Relaxed structures from a DFT study of benzene adsorbed on Ir(111), with a quarter layer of O in fcc hollows (2×2)

They can include metastable forms and reference structures, such as a clean host or a free molecule. Learned potentials proposed many of the starting structures, and made any amorphous part.

A slab (C6H6Ir64O4), relaxed in r2SCAN+rVV10 with the first 32 atoms held:
80
Lattice="10.8437 0 0 -5.4218 9.3909 0 0 0 29" pbc="T T F"
Ir 0 1.565 5
Ir 2.711 1.565 5
Ir 5.422 1.565 5
Ir 8.133 1.565 5
Ir -1.355 3.913 5
Ir 1.355 3.913 5
Ir 4.066 3.913 5
Ir 6.777 3.913 5
Ir -2.711 6.261 5
Ir 0 6.261 5
Ir 2.711 6.261 5
Ir 5.422 6.261 5
Ir -4.066 8.608 5
Ir -1.355 8.608 5
Ir 1.355 8.608 5
Ir 4.066 8.608 5
Ir 1.355 0.783 7.213
Ir 4.066 0.783 7.213
Ir 6.777 0.783 7.213
Ir 9.488 0.783 7.213
Ir 0 3.13 7.213
Ir 2.711 3.13 7.213
Ir 5.422 3.13 7.213
Ir 8.133 3.13 7.213
Ir -1.355 5.478 7.213
Ir 1.355 5.478 7.213
Ir 4.066 5.478 7.213
Ir 6.777 5.478 7.213
Ir -2.711 7.826 7.213
Ir 0 7.826 7.213
Ir 2.711 7.826 7.213
Ir 5.422 7.826 7.213
Ir 0.001 0 9.365
Ir 2.715 0.006 9.373
Ir 1.36 2.342 9.414
Ir 6.779 2.347 9.402
Ir -1.348 2.353 9.377
Ir 4.066 2.367 9.394
Ir -2.699 4.69 9.377
Ir 0.018 4.697 9.444
Ir 2.708 4.697 9.429
Ir 5.405 4.686 9.394
Ir -1.35 7.04 9.421
Ir 1.363 7.027 9.444
Ir 4.073 7.043 9.414
Ir 6.775 7.037 9.373
Ir 0.01 9.383 9.377
Ir 2.71 9.382 9.377
Ir 2.683 1.528 11.577
Ir 0.019 1.552 11.604
Ir 5.471 1.589 11.627
Ir 8.085 1.593 11.642
Ir -1.361 3.908 11.554
Ir 4.051 3.922 11.621
Ir 6.782 3.859 11.627
Ir -2.698 6.281 11.599
Ir -0.015 6.269 11.605
Ir 5.44 6.304 11.576
Ir -4.062 8.607 11.558
Ir -1.367 8.587 11.6
Ir 1.356 8.616 11.554
Ir 4.088 8.6 11.603
Ir 1.327 3.876 11.711
Ir 2.729 6.304 11.712
O 4.096 0.78 12.888
O 9.471 0.793 12.895
O 6.793 5.455 12.888
O -0.065 6.292 13.599
C 3.611 4.182 13.695
C 2.316 3.497 13.761
C 1.081 4.188 13.841
C 3.549 5.646 13.76
C 2.329 6.364 13.841
H 2.336 2.438 14.001
H 4.473 6.163 14.001
H 0.219 3.626 14.191
H 4.426 3.716 14.248
C 1.033 5.661 14.188
H 2.38 7.392 14.191
H 0.88 5.749 15.279

A slab (C6H6Ir64O4), relaxed in r2SCAN+rVV10 with the first 32 atoms held:
80
Lattice="10.8437 0 0 -5.4218 9.3909 0 0 0 29" pbc="T T F"
Ir 0 1.565 5
Ir 2.711 1.565 5
Ir 5.422 1.565 5
Ir 8.133 1.565 5
Ir -1.355 3.913 5
Ir 1.355 3.913 5
Ir 4.066 3.913 5
Ir 6.777 3.913 5
Ir -2.711 6.261 5
Ir 0 6.261 5
Ir 2.711 6.261 5
Ir 5.422 6.261 5
Ir -4.066 8.608 5
Ir -1.355 8.608 5
Ir 1.355 8.608 5
Ir 4.066 8.608 5
Ir 1.355 0.783 7.213
Ir 4.066 0.783 7.213
Ir 6.777 0.783 7.213
Ir 9.488 0.783 7.213
Ir 0 3.13 7.213
Ir 2.711 3.13 7.213
Ir 5.422 3.13 7.213
Ir 8.133 3.13 7.213
Ir -1.355 5.478 7.213
Ir 1.355 5.478 7.213
Ir 4.066 5.478 7.213
Ir 6.777 5.478 7.213
Ir -2.711 7.826 7.213
Ir 0 7.826 7.213
Ir 2.711 7.826 7.213
Ir 5.422 7.826 7.213
Ir 0.003 -0.001 9.361
Ir 5.422 -0.001 9.364
Ir 8.126 0.008 9.371
Ir 1.354 2.341 9.396
Ir -1.357 2.367 9.399
Ir 4.076 2.356 9.391
Ir 6.787 2.364 9.44
Ir -2.699 4.694 9.439
Ir -0.003 4.698 9.41
Ir 2.718 4.688 9.374
Ir 5.436 4.69 9.36
Ir -4.054 7.028 9.414
Ir -1.335 7.027 9.447
Ir 1.353 7.032 9.382
Ir 4.069 7.045 9.4
Ir -2.712 9.378 9.372
Ir -4.093 8.601 11.543
Ir 5.448 1.539 11.608
Ir 8.099 1.544 11.594
Ir 0.05 1.573 11.621
Ir 2.681 1.575 11.623
Ir 1.4 3.813 11.601
Ir 4.066 3.904 11.557
Ir 5.381 6.313 11.58
Ir 2.739 6.351 11.575
Ir -1.357 8.636 11.585
Ir 1.339 8.617 11.559
Ir 4.05 8.587 11.603
Ir -1.34 3.877 11.713
Ir -2.744 6.337 11.726
Ir 6.775 3.89 11.834
Ir -0.047 6.308 11.777
O 1.517 5.425 12.82
O 4.047 0.801 12.921
O 9.511 0.766 12.894
O 5.197 4.786 12.911
C -1.955 3.684 13.819
C 7.559 4.293 13.802
C -0.782 4.467 13.808
C -3.292 5.768 13.818
C -0.786 5.941 13.778
C -2.115 6.55 13.82
H 8.964 2.652 14.141
H 0.141 3.989 14.106
H 6.63 6.247 14.122
H -2.181 7.583 14.145
H -0.031 6.418 14.398
H 6.822 3.824 14.452

A slab (Ir64O4), relaxed in r2SCAN+rVV10 with the first 32 atoms held:
68
Lattice="10.8437 0 0 -5.4218 9.3909 0 0 0 25" pbc="T T F"
Ir 0 1.565 5
Ir 2.711 1.565 5
Ir 5.422 1.565 5
Ir 8.133 1.565 5
Ir -1.355 3.913 5
Ir 1.355 3.913 5
Ir 4.066 3.913 5
Ir 6.777 3.913 5
Ir -2.711 6.261 5
Ir 0 6.261 5
Ir 2.711 6.261 5
Ir 5.422 6.261 5
Ir -4.066 8.608 5
Ir -1.355 8.608 5
Ir 1.355 8.608 5
Ir 4.066 8.608 5
Ir 1.355 0.783 7.213
Ir 4.066 0.783 7.213
Ir 6.777 0.783 7.213
Ir 9.488 0.783 7.213
Ir 0 3.13 7.213
Ir 2.711 3.13 7.213
Ir 5.422 3.13 7.213
Ir 8.133 3.13 7.213
Ir -1.355 5.478 7.213
Ir 1.355 5.478 7.213
Ir 4.066 5.478 7.213
Ir 6.777 5.478 7.213
Ir -2.711 7.826 7.213
Ir 0 7.826 7.213
Ir 2.711 7.826 7.213
Ir 5.422 7.826 7.213
Ir 1.354 2.334 9.402
Ir 6.781 2.346 9.404
Ir -1.348 2.351 9.379
Ir 4.072 2.35 9.382
Ir -2.705 4.692 9.381
Ir -0.005 4.729 9.427
Ir 2.715 4.693 9.383
Ir 5.422 4.69 9.382
Ir -4.054 7.042 9.379
Ir 1.324 7.03 9.427
Ir 4.077 7.051 9.402
Ir -5.418 9.389 9.371
Ir -2.704 9.381 9.379
Ir 0.006 9.387 9.381
Ir 2.712 9.383 9.379
Ir -1.336 7.032 9.452
Ir 1.372 3.864 11.548
Ir 2.762 6.271 11.548
Ir 0.043 1.573 11.624
Ir 2.666 1.589 11.635
Ir 5.466 1.595 11.637
Ir 8.071 1.601 11.645
Ir -1.348 3.905 11.557
Ir 4.027 3.936 11.566
Ir 6.773 3.86 11.637
Ir -2.724 6.283 11.61
Ir 5.379 6.287 11.635
Ir -4.07 8.61 11.561
Ir -1.381 8.608 11.61
Ir 1.366 8.606 11.557
Ir 4.081 8.567 11.623
Ir 0.011 6.254 11.683
O 4.071 0.812 12.88
O 9.474 0.791 12.86
O 6.754 5.459 12.88
O 0.072 6.219 13.445

A slab (C6H6Ir64O4), relaxed in rev-vdW-DF2 with the first 32 atoms held:
80
Lattice="10.9141 0 0 -5.4571 9.4519 0 0 0 29.1885" pbc="T T F"
Ir 0 1.575 5.033
Ir 2.729 1.575 5.033
Ir 5.457 1.575 5.033
Ir 8.186 1.575 5.033
Ir -1.364 3.938 5.033
Ir 1.364 3.938 5.033
Ir 4.092 3.938 5.033
Ir 6.821 3.938 5.033
Ir -2.729 6.302 5.033
Ir 0 6.302 5.033
Ir 2.729 6.302 5.033
Ir 5.457 6.302 5.033
Ir -4.092 8.664 5.033
Ir -1.364 8.664 5.033
Ir 1.364 8.664 5.033
Ir 4.092 8.664 5.033
Ir 1.364 0.788 7.26
Ir 4.092 0.788 7.26
Ir 6.821 0.788 7.26
Ir 9.55 0.788 7.26
Ir 0 3.15 7.26
Ir 2.729 3.15 7.26
Ir 5.457 3.15 7.26
Ir 8.186 3.15 7.26
Ir -1.364 5.514 7.26
Ir 1.364 5.514 7.26
Ir 4.092 5.514 7.26
Ir 6.821 5.514 7.26
Ir -2.729 7.877 7.26
Ir 0 7.877 7.26
Ir 2.729 7.877 7.26
Ir 5.457 7.877 7.26
Ir -0.001 0 9.429
Ir 2.732 0.005 9.434
Ir -1.358 2.368 9.438
Ir -2.718 4.721 9.438
Ir 6.819 7.083 9.434
Ir 0.009 9.445 9.438
Ir 2.727 9.444 9.438
Ir 1.368 2.359 9.48
Ir 4.092 2.382 9.455
Ir 6.823 2.362 9.467
Ir 0.018 4.73 9.505
Ir 2.723 4.729 9.492
Ir 5.44 4.718 9.454
Ir -1.36 7.087 9.485
Ir 1.37 7.072 9.505
Ir 4.098 7.088 9.48
Ir 2.704 1.536 11.648
Ir -1.371 3.933 11.628
Ir 5.478 6.342 11.647
Ir -4.089 8.662 11.632
Ir 1.366 8.673 11.628
Ir 0.017 1.562 11.677
Ir 5.504 1.597 11.7
Ir 8.14 1.602 11.715
Ir 4.078 3.947 11.693
Ir 6.826 3.887 11.7
Ir -2.717 6.321 11.672
Ir -0.013 6.309 11.685
Ir -1.375 8.644 11.672
Ir 4.113 8.656 11.677
Ir 1.338 3.901 11.789
Ir 2.748 6.343 11.789
O 4.124 0.784 12.976
O 9.533 0.798 12.983
O 6.841 5.488 12.976
O -0.055 6.333 13.687
C 2.329 3.521 13.845
C 3.629 4.206 13.778
C 3.572 5.674 13.845
C 1.091 4.219 13.928
C 2.349 6.398 13.928
H 2.347 2.456 14.091
H 4.504 6.191 14.092
H 0.222 3.655 14.285
H 4.449 3.733 14.331
C 1.051 5.695 14.277
H 2.403 7.431 14.285
H 0.895 5.785 15.376

A slab (C6H6Ir64O4), relaxed in vdW-DF2 with the first 32 atoms held:
80
Lattice="11.2731 0 0 -5.6365 9.7628 0 0 0 30.1484" pbc="T T F"
Ir 0 1.627 5.198
Ir 2.818 1.627 5.198
Ir 5.637 1.627 5.198
Ir 8.455 1.627 5.198
Ir -1.409 4.068 5.198
Ir 1.409 4.068 5.198
Ir 4.227 4.068 5.198
Ir 7.045 4.068 5.198
Ir -2.818 6.509 5.198
Ir 0 6.509 5.198
Ir 2.818 6.509 5.198
Ir 5.637 6.509 5.198
Ir -4.227 8.949 5.198
Ir -1.409 8.949 5.198
Ir 1.409 8.949 5.198
Ir 4.227 8.949 5.198
Ir 1.409 0.814 7.499
Ir 4.227 0.814 7.499
Ir 7.045 0.814 7.499
Ir 9.864 0.814 7.499
Ir 0 3.254 7.499
Ir 2.818 3.254 7.499
Ir 5.637 3.254 7.499
Ir 8.455 3.254 7.499
Ir -1.409 5.695 7.499
Ir 1.409 5.695 7.499
Ir 4.227 5.695 7.499
Ir 7.045 5.695 7.499
Ir -2.818 8.136 7.499
Ir 0 8.136 7.499
Ir 2.818 8.136 7.499
Ir 5.637 8.136 7.499
Ir 0 0 9.726
Ir 2.824 0.005 9.732
Ir -1.405 2.445 9.739
Ir -2.807 4.877 9.739
Ir 7.044 7.315 9.732
Ir 0.01 9.755 9.74
Ir 2.816 9.757 9.739
Ir 1.411 2.435 9.779
Ir 7.042 2.443 9.774
Ir 4.225 2.463 9.764
Ir 0.023 4.882 9.819
Ir 2.819 4.881 9.791
Ir 5.616 4.873 9.764
Ir -1.402 7.318 9.793
Ir 1.42 7.302 9.819
Ir 4.233 7.324 9.779
Ir 2.746 1.594 12.034
Ir -1.421 4.058 11.997
Ir 5.629 6.588 12.034
Ir -4.22 8.945 12.007
Ir 1.412 8.964 11.997
Ir 0.058 1.625 12.076
Ir 5.717 1.677 12.114
Ir 8.362 1.681 12.131
Ir 7.043 3.973 12.114
Ir 4.196 4.086 12.091
Ir -0.004 6.511 12.08
Ir -2.762 6.559 12.082
Ir -1.424 8.875 12.082
Ir 4.259 8.9 12.076
Ir 1.366 4.025 12.155
Ir 2.834 6.567 12.155
O 4.257 0.811 13.306
O 9.84 0.827 13.315
O 7.063 5.67 13.306
O 0.03 6.491 14.138
C 3.734 4.353 14.295
C 2.447 3.665 14.389
C 1.207 4.348 14.406
C 3.686 5.811 14.389
C 2.474 6.544 14.406
H 2.465 2.602 14.594
H 4.616 6.326 14.594
H 0.339 3.79 14.741
C 1.152 5.844 14.733
H 2.524 7.574 14.741
H 4.581 3.864 14.766
H 0.984 5.94 15.821

A slab (Ir64O4), relaxed in vdW-DF2 with the first 32 atoms held:
68
Lattice="11.2731 0 0 -5.6365 9.7628 0 0 0 30.1484" pbc="T T F"
Ir 0 1.627 5.198
Ir 2.818 1.627 5.198
Ir 5.637 1.627 5.198
Ir 8.455 1.627 5.198
Ir -1.409 4.068 5.198
Ir 1.409 4.068 5.198
Ir 4.227 4.068 5.198
Ir 7.045 4.068 5.198
Ir -2.818 6.509 5.198
Ir 0 6.509 5.198
Ir 2.818 6.509 5.198
Ir 5.637 6.509 5.198
Ir -4.227 8.949 5.198
Ir -1.409 8.949 5.198
Ir 1.409 8.949 5.198
Ir 4.227 8.949 5.198
Ir 1.409 0.814 7.499
Ir 4.227 0.814 7.499
Ir 7.045 0.814 7.499
Ir 9.864 0.814 7.499
Ir 0 3.254 7.499
Ir 2.818 3.254 7.499
Ir 5.637 3.254 7.499
Ir 8.455 3.254 7.499
Ir -1.409 5.695 7.499
Ir 1.409 5.695 7.499
Ir 4.227 5.695 7.499
Ir 7.045 5.695 7.499
Ir -2.818 8.136 7.499
Ir 0 8.136 7.499
Ir 2.818 8.136 7.499
Ir 5.637 8.136 7.499
Ir -1.403 2.444 9.742
Ir 4.232 2.439 9.743
Ir -2.811 4.879 9.745
Ir 2.822 4.879 9.738
Ir 5.64 4.878 9.743
Ir -4.21 7.321 9.74
Ir -2.808 9.749 9.74
Ir -5.632 9.76 9.736
Ir 0.006 9.758 9.745
Ir 2.819 9.756 9.742
Ir 1.405 2.422 9.768
Ir 7.046 2.44 9.778
Ir -0.008 4.925 9.798
Ir -1.388 7.31 9.815
Ir 1.368 7.308 9.798
Ir 4.241 7.335 9.767
Ir 1.435 4.015 11.996
Ir -1.403 4.05 12.003
Ir 4.182 4.094 12.01
Ir 2.877 6.513 11.996
Ir -4.235 8.954 12.011
Ir 1.428 8.952 12.003
Ir 0.09 1.665 12.101
Ir 2.731 1.684 12.119
Ir 5.715 1.683 12.121
Ir 8.347 1.69 12.125
Ir 7.037 3.972 12.121
Ir -2.782 6.571 12.088
Ir 5.544 6.555 12.119
Ir -1.445 8.886 12.088
Ir 4.24 8.852 12.101
Ir 0.009 6.503 12.19
O 4.235 0.832 13.284
O 9.848 0.823 13.26
O 7.033 5.679 13.284
O 0.14 6.428 13.985
